Relaxed crystal structures

Er2AgAl3 (R-3m), relaxed in r2SCAN:
{"group": "R-3m", "cell": {"a": 5.549, "c": 13.302}, "sites": [["Er", "6c", 0, 0, 0.3776], ["Ag", "3a", 0, 0, 0], ["Al", "9d", 0.5, 0, 0.5]]}

La2AgAl3 (R-3m), relaxed in r2SCAN:
{"group": "R-3m", "cell": {"a": 5.798, "c": 13.807}, "sites": [["La", "6c", 0, 0, 0.3822], ["Ag", "3a", 0, 0, 0], ["Al", "9d", 0.5, 0, 0.5]]}

Tm2MoAl3 (R-3m), relaxed in r2SCAN:
{"group": "R-3m", "cell": {"a": 5.51, "c": 13.3}, "sites": [["Tm", "6c", 0, 0, 0.3711], ["Mo", "3a", 0, 0, 0], ["Al", "9d", 0.5, 0, 0.5]]}

Hf2BeAl3 (R-3m), relaxed in r2SCAN:
{"group": "R-3m", "cell": {"a": 5.2, "c": 12.32}, "sites": [["Hf", "6c", 0, 0, 0.3749], ["Be", "3a", 0, 0, 0], ["Al", "9d", 0.5, 0, 0.5]]}

Er2PdAl3 (R-3m), relaxed in r2SCAN:
{"group": "R-3m", "cell": {"a": 5.497, "c": 13.068}, "sites": [["Er", "6c", 0, 0, 0.3761], ["Pd", "3a", 0, 0, 0], ["Al", "9d", 0.5, 0, 0.5]]}

Lu2AgAl3 (R-3m), relaxed in r2SCAN:
{"group": "R-3m", "cell": {"a": 5.51, "c": 13.193}, "sites": [["Lu", "6c", 0, 0, 0.3771], ["Ag", "3a", 0, 0, 0], ["Al", "9d", 0.5, 0, 0.5]]}
